Relaxed structures from a DFT study of an adlayer of (CH3)3CN on Si-terminated TaSi2(10-12)

They can include metastable forms and reference structures, such as a clean host or a free molecule. Learned potentials proposed many of the starting structures, and made any amorphous part.

A slab (C12H27N3Si80Ta36), relaxed in rev-vdW-DF2 with the first 60 atoms held:
158
Lattice="14.3049 0 0 -1.4219 14.2341 0 0 0 27.5" pbc="T T F"
Si 10.787 1.638 6
Si 6.519 2.264 6.038
Si -0.297 5.197 6
Si 9.74 5.822 6.038
Si 2.923 8.755 6
Si 12.961 9.381 6.038
Si 6.144 12.314 6
Si 1.877 12.939 6.038
Si 13.721 0.529 6.488
Si 2.636 4.087 6.488
Si 5.857 7.646 6.488
Si 9.078 11.204 6.488
Ta 8.317 0.564 6.88
Si 4.068 1.101 6.86
Ta 11.538 4.123 6.88
Si 7.289 4.66 6.86
Ta 0.454 7.681 6.88
Si 10.509 8.218 6.86
Ta 3.675 11.24 6.88
Si -0.575 11.777 6.86
Ta 0.257 3.004 7.31
Ta 3.478 6.563 7.31
Ta 6.698 10.121 7.31
Ta 9.919 13.68 7.31
Ta 1.67 0.107 7.74
Ta 4.891 3.665 7.74
Ta 8.112 7.224 7.74
Ta 11.332 10.782 7.74
Si 9.069 3.049 7.759
Si 12.289 6.607 7.759
Si 1.205 10.166 7.759
Si 4.426 13.724 7.759
Si 12.182 1.921 8.132
Si 1.098 5.48 8.132
Si 4.319 9.038 8.132
Si 7.539 12.597 8.132
Si 6.761 2.045 8.581
Si 2.493 2.671 8.62
Si 9.981 5.604 8.581
Si 5.714 6.229 8.62
Si 13.202 9.162 8.581
Si 8.935 9.788 8.62
Si 2.118 12.721 8.581
Si 12.156 13.346 8.62
Si 9.695 0.936 9.069
Si 12.915 4.494 9.069
Si 1.831 8.053 9.069
Si 5.052 11.611 9.069
Si 0.042 1.508 9.442
Si 3.263 5.067 9.442
Si 6.483 8.625 9.442
Si 9.704 12.184 9.442
Ta 4.291 0.971 9.461
Ta 7.512 4.53 9.461
Ta 10.733 8.088 9.461
Ta -0.351 11.647 9.461
Ta 10.536 3.411 9.891
Ta -0.548 6.97 9.891
Ta 2.672 10.528 9.891
Ta 5.893 14.087 9.891
Ta 11.944 0.513 10.287
Si 5.064 3.433 10.326
Ta 0.871 4.08 10.292
Si 8.27 7.01 10.35
Ta 4.09 7.624 10.313
Si 11.483 10.551 10.309
Ta 7.311 11.19 10.282
Si 0.407 14.117 10.333
Si 8.177 2.317 10.713
Si 11.407 5.878 10.68
Si 0.317 9.437 10.686
Si 3.54 12.982 10.677
Si 12.798 3.053 11.149
Si 5.973 5.984 11.145
Si 2.69 2.453 11.203
Si 1.704 6.645 11.169
Si 9.165 9.583 11.236
Si 4.93 10.178 11.167
Si 12.352 13.128 11.202
Si 8.133 13.738 11.165
Si 5.637 1.305 11.678
Si 8.844 4.929 11.706
Si 12.082 8.443 11.694
Si 1.013 12.028 11.694
Ta 3.496 4.961 12.027
Ta 9.946 12.081 12.021
Ta 0.302 1.379 12.107
Ta 6.752 8.499 12.093
Si 10.403 1.905 12.167
Si 13.632 5.497 12.204
Si 2.545 9.034 12.181
Si 5.759 12.59 12.2
Ta 12.982 10.862 12.385
Ta 3.264 0.248 12.46
Ta 6.548 3.738 12.488
Ta 9.704 7.374 12.489
Ta 11.168 4.503 12.825
Ta 0.044 8.034 12.831
Ta 3.268 11.57 12.81
Si 12.198 0.288 12.918
Ta 7.866 0.918 12.864
Si 1.105 3.892 12.906
Si 7.547 10.975 12.888
Si 4.448 7.301 12.973
Si 4.14 2.672 13.16
Si 10.649 9.787 13.221
Si -0.616 13.151 13.229
Si 6.805 6.141 13.406
Si 12.91 2.791 13.568
Si 9.038 3.376 13.608
Si 1.713 6.254 13.58
Si 12.092 6.886 13.616
Si 4.837 9.714 13.576
Si 1.021 10.396 13.613
Si 8.131 13.337 13.57
Si 4.191 13.921 13.588
N 7.939 7.496 13.828
N 1.52 0.402 13.855
N 7.598 2.611 14.267
H 9.021 9.746 15.105
H 2.753 2.406 15.297
C 7.963 7.844 15.337
C 1.496 0.624 15.371
H 1.003 2.754 15.422
H 7.255 9.918 15.376
H 13.632 0.894 15.522
H 5.392 1.615 15.551
H 9.179 6.044 15.637
H 5.79 7.984 15.591
C 8.148 9.33 15.633
C 1.802 2.071 15.743
H 5.34 3.395 15.722
H 10.09 7.563 15.696
H 0.948 12.885 15.736
H 12.748 13.434 15.713
H 2.136 14.205 15.661
C 7.347 2.549 15.769
C 0.119 0.252 15.934
H 7.621 0.387 15.941
H 6.436 6.354 15.931
H 7.494 4.697 15.977
C 9.138 7.088 15.973
C 6.645 7.433 16.013
C 1.126 13.939 16.004
H 9.123 1.331 16.123
C 5.849 2.478 16.057
H 9.015 3.836 16.345
C 8.045 1.315 16.351
C 7.917 3.797 16.439
H 8.333 9.45 16.712
H 1.898 2.15 16.837
H 0.122 0.372 17.028
H 5.684 2.365 17.139
H 9.051 7.105 17.07
H 6.698 7.674 17.086
H 1.093 14.029 17.1
H 7.922 1.302 17.445
H 7.666 3.808 17.51

A slab (C16H36N4Si80Ta36), relaxed in rev-vdW-DF2 with the first 60 atoms held:
172
Lattice="14.3049 0 0 -1.4219 14.2341 0 0 0 27.5" pbc="T T F"
Si 10.787 1.638 6
Si 6.519 2.264 6.038
Si -0.297 5.197 6
Si 9.74 5.822 6.038
Si 2.923 8.755 6
Si 12.961 9.381 6.038
Si 6.144 12.314 6
Si 1.877 12.939 6.038
Si 13.721 0.529 6.488
Si 2.636 4.087 6.488
Si 5.857 7.646 6.488
Si 9.078 11.204 6.488
Ta 8.317 0.564 6.88
Si 4.068 1.101 6.86
Ta 11.538 4.123 6.88
Si 7.289 4.66 6.86
Ta 0.454 7.681 6.88
Si 10.509 8.218 6.86
Ta 3.675 11.24 6.88
Si -0.575 11.777 6.86
Ta 0.257 3.004 7.31
Ta 3.478 6.563 7.31
Ta 6.698 10.121 7.31
Ta 9.919 13.68 7.31
Ta 1.67 0.107 7.74
Ta 4.891 3.665 7.74
Ta 8.112 7.224 7.74
Ta 11.332 10.782 7.74
Si 9.069 3.049 7.759
Si 12.289 6.607 7.759
Si 1.205 10.166 7.759
Si 4.426 13.724 7.759
Si 12.182 1.921 8.132
Si 1.098 5.48 8.132
Si 4.319 9.038 8.132
Si 7.539 12.597 8.132
Si 6.761 2.045 8.581
Si 2.493 2.671 8.62
Si 9.981 5.604 8.581
Si 5.714 6.229 8.62
Si 13.202 9.162 8.581
Si 8.935 9.788 8.62
Si 2.118 12.721 8.581
Si 12.156 13.346 8.62
Si 9.695 0.936 9.069
Si 12.915 4.494 9.069
Si 1.831 8.053 9.069
Si 5.052 11.611 9.069
Si 0.042 1.508 9.442
Si 3.263 5.067 9.442
Si 6.483 8.625 9.442
Si 9.704 12.184 9.442
Ta 4.291 0.971 9.461
Ta 7.512 4.53 9.461
Ta 10.733 8.088 9.461
Ta -0.351 11.647 9.461
Ta 10.536 3.411 9.891
Ta -0.548 6.97 9.891
Ta 2.672 10.528 9.891
Ta 5.893 14.087 9.891
Ta 11.945 0.513 10.315
Si 5.035 3.429 10.3
Ta 0.864 4.074 10.296
Si 8.273 7.007 10.347
Ta 4.082 7.63 10.314
Si 11.476 10.546 10.3
Ta 7.306 11.191 10.296
Si 0.41 14.124 10.347
Si 8.168 2.326 10.709
Si 11.409 5.868 10.688
Si 0.305 9.443 10.709
Si 3.545 12.985 10.688
Si 5.969 6.003 11.11
Si 12.411 13.121 11.11
Si 2.716 2.468 11.228
Si 12.791 3.066 11.184
Si 1.702 6.609 11.151
Si 9.158 9.585 11.228
Si 4.927 10.182 11.184
Si 8.144 13.726 11.151
Si 5.659 1.308 11.703
Si 8.857 4.924 11.695
Si 12.101 8.425 11.703
Si 0.993 12.041 11.695
Ta 3.523 4.953 12.01
Ta 9.965 12.07 12.01
Ta 0.311 1.384 12.096
Ta 6.752 8.501 12.096
Si 10.363 1.923 12.184
Si 13.598 5.473 12.169
Si 2.5 9.04 12.184
Si 5.735 12.589 12.169
Ta 6.526 3.775 12.361
Ta 12.967 10.892 12.361
Ta 3.226 0.271 12.491
Ta 9.667 7.388 12.491
Ta 11.116 4.436 12.805
Ta 3.253 11.553 12.805
Si 1.146 3.864 12.912
Si 7.588 10.981 12.912
Si 12.31 0.188 12.977
Ta 7.876 0.887 12.97
Si 4.447 7.305 12.977
Ta 0.013 8.004 12.97
Si 4.18 2.674 13.21
Si 10.621 9.791 13.21
Si 6.726 6.106 13.375
Si -1.137 13.223 13.375
Si 12.655 2.563 13.595
Si 8.835 3.347 13.601
Si 1.821 6.259 13.559
Si 4.792 9.68 13.595
Si 0.972 10.464 13.601
Si 8.263 13.376 13.559
Si 11.958 6.781 13.655
Si 4.095 13.898 13.655
N 1.456 0.293 13.826
N 7.898 7.41 13.826
N 6.736 0.458 14.618
N 13.178 7.575 14.618
H 2.753 2.295 15.271
H 9.194 9.412 15.271
C 1.449 0.542 15.354
H 1.013 2.679 15.411
C 7.89 7.659 15.354
H 7.454 9.796 15.411
H 13.59 0.885 15.56
H 9.915 6.901 15.595
H 5.726 8.001 15.56
H 2.052 14.017 15.595
C 1.8 1.979 15.726
H 8.666 5.649 15.722
C 8.242 9.096 15.726
H 0.801 12.766 15.722
H 6.222 6.297 15.833
H 12.663 13.415 15.832
C 0.075 0.237 15.97
C 8.906 6.694 15.975
C 6.517 7.354 15.97
C 1.042 13.811 15.975
C 6.825 0.559 16.095
H 8.562 1.884 16.078
H 6.128 2.622 16.104
C 13.266 7.676 16.095
H 0.699 9 16.077
H 12.571 9.739 16.103
H 8.969 0.158 16.228
H 1.105 7.274 16.228
H 4.824 1.422 16.276
H 13.57 5.535 16.348
H 11.266 8.541 16.276
H 5.708 12.651 16.347
C 8.246 0.93 16.529
H 11.863 6.032 16.451
C 0.383 8.047 16.529
H 4.001 13.147 16.451
C 5.858 1.658 16.564
C 12.3 8.776 16.563
C 12.892 6.322 16.715
C 5.03 13.438 16.714
H 1.907 2.052 16.819
H 8.348 9.169 16.819
H 0.122 0.417 17.055
H 8.913 6.8 17.071
H 6.564 7.534 17.055
H 1.049 13.916 17.071
H 8.283 1.037 17.624
H 0.42 8.154 17.624
H 5.9 1.766 17.659
H 12.342 8.884 17.658
H 12.966 6.364 17.812
H 5.104 13.481 17.812

A slab (C16H36N4Si80Ta36), relaxed in rev-vdW-DF2 with the first 60 atoms held:
172
Lattice="14.3049 0 0 -1.4219 14.2341 0 0 0 27.5" pbc="T T F"
Si 10.787 1.638 6
Si 6.519 2.264 6.038
Si -0.297 5.197 6
Si 9.74 5.822 6.038
Si 2.923 8.755 6
Si 12.961 9.381 6.038
Si 6.144 12.314 6
Si 1.877 12.939 6.038
Si 13.721 0.529 6.488
Si 2.636 4.087 6.488
Si 5.857 7.646 6.488
Si 9.078 11.204 6.488
Ta 8.317 0.564 6.88
Si 4.068 1.101 6.86
Ta 11.538 4.123 6.88
Si 7.289 4.66 6.86
Ta 0.454 7.681 6.88
Si 10.509 8.218 6.86
Ta 3.675 11.24 6.88
Si -0.575 11.777 6.86
Ta 0.257 3.004 7.31
Ta 3.478 6.563 7.31
Ta 6.698 10.121 7.31
Ta 9.919 13.68 7.31
Ta 1.67 0.107 7.74
Ta 4.891 3.665 7.74
Ta 8.112 7.224 7.74
Ta 11.332 10.782 7.74
Si 9.069 3.049 7.759
Si 12.289 6.607 7.759
Si 1.205 10.166 7.759
Si 4.426 13.724 7.759
Si 12.182 1.921 8.132
Si 1.098 5.48 8.132
Si 4.319 9.038 8.132
Si 7.539 12.597 8.132
Si 6.761 2.045 8.581
Si 2.493 2.671 8.62
Si 9.981 5.604 8.581
Si 5.714 6.229 8.62
Si 13.202 9.162 8.581
Si 8.935 9.788 8.62
Si 2.118 12.721 8.581
Si 12.156 13.346 8.62
Si 9.695 0.936 9.069
Si 12.915 4.494 9.069
Si 1.831 8.053 9.069
Si 5.052 11.611 9.069
Si 0.042 1.508 9.442
Si 3.263 5.067 9.442
Si 6.483 8.625 9.442
Si 9.704 12.184 9.442
Ta 4.291 0.971 9.461
Ta 7.512 4.53 9.461
Ta 10.733 8.088 9.461
Ta -0.351 11.647 9.461
Ta 10.536 3.411 9.891
Ta -0.548 6.97 9.891
Ta 2.672 10.528 9.891
Ta 5.893 14.087 9.891
Ta 11.947 0.511 10.318
Si 5.069 3.442 10.323
Ta 0.87 4.082 10.295
Si 8.243 7.017 10.313
Ta 4.087 7.632 10.297
Si 11.478 10.553 10.305
Ta 7.304 11.168 10.324
Si 0.408 14.121 10.345
Si 8.178 2.321 10.725
Si 11.405 5.871 10.679
Si 0.307 9.437 10.701
Si 3.529 12.989 10.674
Si 12.409 13.121 11.116
Si 2.709 2.467 11.22
Si 12.809 3.069 11.168
Si 5.945 6.023 11.249
Si 1.7 6.624 11.158
Si 9.149 9.561 11.235
Si 4.901 10.182 11.17
Si 8.134 13.738 11.168
Si 5.621 1.333 11.698
Si 8.853 4.932 11.682
Si 12.126 8.435 11.676
Si 0.981 12.043 11.698
Ta 3.531 4.973 12.009
Ta 6.713 8.521 12.032
Ta 0.316 1.386 12.094
Ta 9.935 12.063 12.051
Si 10.413 1.921 12.157
Si 13.626 5.48 12.181
Si 2.461 9.031 12.157
Si 5.7 12.653 12.187
Ta 9.761 7.342 12.381
Ta 12.979 10.887 12.369
Ta 3.253 0.25 12.48
Ta 6.532 3.782 12.486
Ta 11.165 4.457 12.805
Ta 3.238 11.602 12.807
Ta 7.865 0.946 12.891
Si 1.154 3.889 12.906
Si 4.306 7.492 12.949
Si 7.573 11.204 12.938
Si 12.303 0.226 12.968
Ta 0.014 8.021 12.966
Si 4.153 2.686 13.197
Si 7.372 6.248 13.243
Si 10.623 9.769 13.19
Si -1.095 13.216 13.377
Si 12.768 2.64 13.586
Si 9.012 3.414 13.592
Si 1.863 6.323 13.582
Si 11.974 6.795 13.63
Si 4.918 9.837 13.584
Si 1.001 10.466 13.62
Si 8.342 13.596 13.592
Si 4.177 13.962 13.621
N 1.473 0.304 13.824
N 6.746 9.934 13.941
N 7.561 2.681 14.26
N 13.153 7.594 14.615
H 2.738 2.351 15.234
C 1.482 0.568 15.348
H 8.795 8.571 15.268
H 0.992 2.698 15.402
H 9.133 10.319 15.386
H 6.387 7.711 15.53
C 7.011 9.807 15.455
H 13.616 0.845 15.558
H 2.123 14.148 15.626
H 5.669 1.333 15.74
C 1.8 2.017 15.705
H 5.194 3.056 15.735
C 8.476 9.509 15.743
H 0.936 12.828 15.698
C 7.347 2.727 15.769
H 6.913 4.865 15.848
H 7.226 11.964 15.751
H 5.553 11.374 15.923
H 12.746 13.398 15.86
C 0.123 0.231 15.979
C 6.169 8.664 16.035
H 5.086 8.862 15.959
C 1.115 13.88 15.972
H 8.138 0.719 16.078
C 5.919 2.33 16.133
H 8.636 4.471 16.082
H 0.214 5.788 16.085
C 13.242 7.555 16.092
H 1.01 8.23 16.149
C 6.608 11.13 16.121
H 9.373 2.004 16.153
H 12.776 5.424 16.205
C 7.607 4.141 16.301
H 11.636 9.007 16.336
H -0.19 9.542 16.276
C 8.333 1.748 16.417
H 11.088 7.309 16.36
C 13.567 6.119 16.532
C 0.034 8.507 16.576
C 11.892 7.992 16.68
H 1.925 2.098 16.797
H 8.62 9.415 16.831
H 0.167 0.434 17.06
H 6.406 8.553 17.104
H 1.088 13.967 17.07
H 5.814 2.305 17.229
H 6.752 11.057 17.21
H 7.468 4.157 17.392
H 8.237 1.782 17.513
H 13.657 6.059 17.628
H 0.11 8.469 17.673
H 11.928 7.989 17.78

A slab (C16H36N4Si80Ta36), relaxed in rev-vdW-DF2 with the first 60 atoms held:
172
Lattice="14.3049 0 0 -1.4219 14.2341 0 0 0 27.5" pbc="T T F"
Si 10.787 1.638 6
Si 6.519 2.264 6.038
Si -0.297 5.197 6
Si 9.74 5.822 6.038
Si 2.923 8.755 6
Si 12.961 9.381 6.038
Si 6.144 12.314 6
Si 1.877 12.939 6.038
Si 13.721 0.529 6.488
Si 2.636 4.087 6.488
Si 5.857 7.646 6.488
Si 9.078 11.204 6.488
Ta 8.317 0.564 6.88
Si 4.068 1.101 6.86
Ta 11.538 4.123 6.88
Si 7.289 4.66 6.86
Ta 0.454 7.681 6.88
Si 10.509 8.218 6.86
Ta 3.675 11.24 6.88
Si -0.575 11.777 6.86
Ta 0.257 3.004 7.31
Ta 3.478 6.563 7.31
Ta 6.698 10.121 7.31
Ta 9.919 13.68 7.31
Ta 1.67 0.107 7.74
Ta 4.891 3.665 7.74
Ta 8.112 7.224 7.74
Ta 11.332 10.782 7.74
Si 9.069 3.049 7.759
Si 12.289 6.607 7.759
Si 1.205 10.166 7.759
Si 4.426 13.724 7.759
Si 12.182 1.921 8.132
Si 1.098 5.48 8.132
Si 4.319 9.038 8.132
Si 7.539 12.597 8.132
Si 6.761 2.045 8.581
Si 2.493 2.671 8.62
Si 9.981 5.604 8.581
Si 5.714 6.229 8.62
Si 13.202 9.162 8.581
Si 8.935 9.788 8.62
Si 2.118 12.721 8.581
Si 12.156 13.346 8.62
Si 9.695 0.936 9.069
Si 12.915 4.494 9.069
Si 1.831 8.053 9.069
Si 5.052 11.611 9.069
Si 0.042 1.508 9.442
Si 3.263 5.067 9.442
Si 6.483 8.625 9.442
Si 9.704 12.184 9.442
Ta 4.291 0.971 9.461
Ta 7.512 4.53 9.461
Ta 10.733 8.088 9.461
Ta -0.351 11.647 9.461
Ta 10.536 3.411 9.891
Ta -0.548 6.97 9.891
Ta 2.672 10.528 9.891
Ta 5.893 14.087 9.891
Ta 11.949 0.503 10.325
Si 5.024 3.457 10.316
Ta 0.869 4.074 10.306
Si 8.289 7.003 10.324
Ta 4.086 7.62 10.325
Si 11.465 10.574 10.316
Ta 7.31 11.192 10.307
Si 0.426 14.12 10.324
Si 8.172 2.319 10.668
Si 11.396 5.878 10.712
Si 0.309 9.436 10.668
Si 3.532 12.995 10.712
Si 2.721 2.46 11.236
Si 12.779 3.078 11.174
Si 5.913 5.996 11.222
Si 1.697 6.633 11.169
Si 9.162 9.576 11.237
Si 4.916 10.195 11.174
Si 12.355 13.113 11.222
Si 8.139 13.75 11.169
Si 5.626 1.376 11.685
Si 8.878 4.897 11.673
Si 12.067 8.493 11.685
Si 1.014 12.014 11.673
Ta 0.285 1.408 12.037
Ta 3.493 4.96 12.039
Ta 6.727 8.525 12.037
Ta 9.934 12.077 12.039
Si 13.574 5.478 12.113
Si 5.71 12.595 12.113
Si 10.376 1.99 12.202
Si 2.513 9.107 12.202
Ta 6.562 3.769 12.382
Ta 13.004 10.886 12.382
Ta 3.324 0.219 12.484
Ta 9.766 7.336 12.484
Ta 7.929 0.96 12.813
Ta 0.066 8.077 12.813
Si 12.241 0.531 12.936
Ta 11.096 4.524 12.892
Si 4.378 7.648 12.935
Ta 3.233 11.641 12.892
Si 1.099 3.952 12.961
Si 7.54 11.069 12.96
Si 4.122 2.688 13.244
Si 7.373 6.227 13.156
Si 10.563 9.804 13.244
Si -0.491 13.344 13.157
Si 13.008 2.938 13.606
Si 8.841 3.301 13.625
Si 1.725 6.301 13.591
Si 12.251 6.97 13.601
Si 5.144 10.055 13.606
Si 0.978 10.417 13.624
Si 8.166 13.418 13.591
Si 4.388 14.088 13.601
N 3.55 6.381 13.947
N 9.991 13.497 13.946
N 10.798 6.246 14.269
N 2.934 13.364 14.269
H 5.625 5.045 15.271
H 12.066 12.16 15.272
H 5.932 6.802 15.38
H 12.372 13.917 15.382
H 3.224 4.154 15.536
C 3.822 6.256 15.459
H 9.665 11.269 15.534
C 10.263 13.372 15.459
H 8.785 5.017 15.683
C 5.293 5.981 15.743
H 8.44 6.772 15.7
H 0.934 12.117 15.69
C 11.734 13.096 15.744
H 0.571 13.868 15.701
H 11.874 1.298 15.751
C 10.559 6.286 15.772
H 4.011 8.417 15.751
C 2.695 13.405 15.772
H 10.21 0.687 15.935
H 3.811 1.331 15.86
H 2.347 7.806 15.936
H 10.278 8.449 15.864
C 2.995 5.105 16.042
H 1.91 5.291 15.966
C 9.436 12.22 16.041
H 8.351 12.405 15.964
C 11.269 0.456 16.127
H 5.501 0.832 16.134
H 11.206 4.225 16.071
C 9.099 5.986 16.099
C 3.407 7.575 16.127
H 11.961 7.929 16.143
H 3.364 11.352 16.076
C 1.239 13.091 16.102
H 12.521 5.424 16.184
H 4.667 12.565 16.185
C 4.448 0.563 16.324
C 10.904 7.673 16.328
C 11.462 5.235 16.427
C 3.61 12.365 16.429
H 5.443 5.895 16.831
H 11.883 13.01 16.832
H 3.235 4.997 17.11
H 9.675 12.111 17.109
H 11.421 0.387 17.215
H 8.967 5.949 17.192
H 3.559 7.506 17.215
H 1.108 13.056 17.195
H 4.283 0.58 17.412
H 10.735 7.689 17.416
H 11.347 5.264 17.521
H 3.495 12.395 17.523

A slab (C16H36N4Si80Ta36), relaxed in rev-vdW-DF2 with the first 60 atoms held:
172
Lattice="14.3049 0 0 -1.4219 14.2341 0 0 0 27.5" pbc="T T F"
Si 10.787 1.638 6
Si 6.519 2.264 6.038
Si -0.297 5.197 6
Si 9.74 5.822 6.038
Si 2.923 8.755 6
Si 12.961 9.381 6.038
Si 6.144 12.314 6
Si 1.877 12.939 6.038
Si 13.721 0.529 6.488
Si 2.636 4.087 6.488
Si 5.857 7.646 6.488
Si 9.078 11.204 6.488
Ta 8.317 0.564 6.88
Si 4.068 1.101 6.86
Ta 11.538 4.123 6.88
Si 7.289 4.66 6.86
Ta 0.454 7.681 6.88
Si 10.509 8.218 6.86
Ta 3.675 11.24 6.88
Si -0.575 11.777 6.86
Ta 0.257 3.004 7.31
Ta 3.478 6.563 7.31
Ta 6.698 10.121 7.31
Ta 9.919 13.68 7.31
Ta 1.67 0.107 7.74
Ta 4.891 3.665 7.74
Ta 8.112 7.224 7.74
Ta 11.332 10.782 7.74
Si 9.069 3.049 7.759
Si 12.289 6.607 7.759
Si 1.205 10.166 7.759
Si 4.426 13.724 7.759
Si 12.182 1.921 8.132
Si 1.098 5.48 8.132
Si 4.319 9.038 8.132
Si 7.539 12.597 8.132
Si 6.761 2.045 8.581
Si 2.493 2.671 8.62
Si 9.981 5.604 8.581
Si 5.714 6.229 8.62
Si 13.202 9.162 8.581
Si 8.935 9.788 8.62
Si 2.118 12.721 8.581
Si 12.156 13.346 8.62
Si 9.695 0.936 9.069
Si 12.915 4.494 9.069
Si 1.831 8.053 9.069
Si 5.052 11.611 9.069
Si 0.042 1.508 9.442
Si 3.263 5.067 9.442
Si 6.483 8.625 9.442
Si 9.704 12.184 9.442
Ta 4.291 0.971 9.461
Ta 7.512 4.53 9.461
Ta 10.733 8.088 9.461
Ta -0.351 11.647 9.461
Ta 10.536 3.411 9.891
Ta -0.548 6.97 9.891
Ta 2.672 10.528 9.891
Ta 5.893 14.087 9.891
Ta 11.946 0.51 10.313
Si 5.041 3.426 10.304
Ta 0.871 4.082 10.305
Si 8.272 7.005 10.344
Ta 4.082 7.626 10.318
Si 11.473 10.546 10.306
Ta 7.308 11.191 10.293
Si 0.405 14.122 10.346
Si 8.167 2.326 10.707
Si 11.398 5.882 10.685
Si 0.305 9.442 10.708
Si 3.543 12.986 10.689
Si 5.972 5.999 11.116
Si 12.408 13.105 11.109
Si 2.725 2.464 11.227
Si 12.785 3.061 11.184
Si 1.69 6.673 11.22
Si 9.159 9.58 11.236
Si 4.936 10.186 11.187
Si 8.147 13.728 11.154
Si 5.657 1.308 11.706
Si 8.86 4.917 11.693
Si 12.104 8.438 11.691
Si 0.992 12.043 11.695
Ta 3.521 4.957 12.021
Ta 9.963 12.065 12.015
Ta 0.298 1.358 12.089
Ta 6.753 8.496 12.095
Si 2.53 9.068 12.127
Si 10.363 1.927 12.174
Si 13.594 5.478 12.167
Si 5.736 12.587 12.168
Ta 6.536 3.775 12.367
Ta 12.974 10.868 12.371
Ta 3.225 0.271 12.493
Ta 9.699 7.368 12.48
Ta 11.115 4.463 12.806
Ta 3.255 11.555 12.806
Si 1.009 3.768 12.909
Si 7.586 10.97 12.906
Si 12.307 0.174 12.979
Ta 7.878 0.89 12.967
Si 4.486 7.279 12.974
Ta 0.084 7.987 12.975
Si 4.181 2.683 13.215
Si 10.662 9.768 13.213
Si 6.799 6.102 13.368
Si -1.131 13.213 13.372
Si 1.666 5.952 13.536
Si 12.62 2.543 13.596
Si 8.847 3.34 13.605
Si 12.019 6.874 13.594
Si 4.767 9.648 13.589
Si 0.972 10.458 13.592
Si 8.252 13.362 13.561
Si 4.096 13.9 13.653
N 1.454 0.288 13.827
N 7.954 7.411 13.822
N 6.738 0.459 14.615
N 1.049 7.149 14.601
H 2.706 2.329 15.24
C 7.958 7.672 15.348
H 9.204 9.465 15.255
C 1.442 0.546 15.351
H 0.958 2.673 15.416
H 7.45 9.794 15.388
H 13.577 0.853 15.557
H 10.027 7.043 15.649
H 5.786 7.937 15.55
H 2.058 14.066 15.603
C 1.769 1.992 15.714
H 8.855 5.706 15.69
C 8.26 9.123 15.707
H 0.833 12.788 15.725
H 6.342 6.255 15.848
H 12.681 13.394 15.845
C 0.074 0.223 15.972
C 9.017 6.758 15.976
C 6.597 7.324 15.972
H 2.757 8.707 15.998
C 1.052 13.838 15.978
C 6.822 0.57 16.091
H 8.595 1.846 16.07
H 6.183 2.651 16.084
H 3.308 7.011 16.081
C 1.14 7.247 16.071
H 8.953 0.111 16.238
H 0.262 9.243 16.168
H 4.844 1.491 16.253
H 1.638 5.137 16.331
H 13.385 7.918 16.312
H -0.115 5.485 16.351
C 2.551 7.723 16.448
H 5.648 12.657 16.366
C 8.252 0.906 16.529
C 5.883 1.698 16.547
H 3.954 13.199 16.457
C 0.095 8.24 16.591
C 0.872 5.857 16.668
C 4.989 13.465 16.722
H 1.894 2.07 16.806
H 8.365 9.206 16.8
H 0.119 0.415 17.055
H 8.973 6.833 17.074
H 6.636 7.522 17.054
H 1.052 13.944 17.075
H 2.65 7.807 17.541
H 8.287 1.022 17.623
H 5.92 1.811 17.642
H 0.155 8.311 17.687
H 0.897 5.895 17.767
H 5.058 13.517 17.82
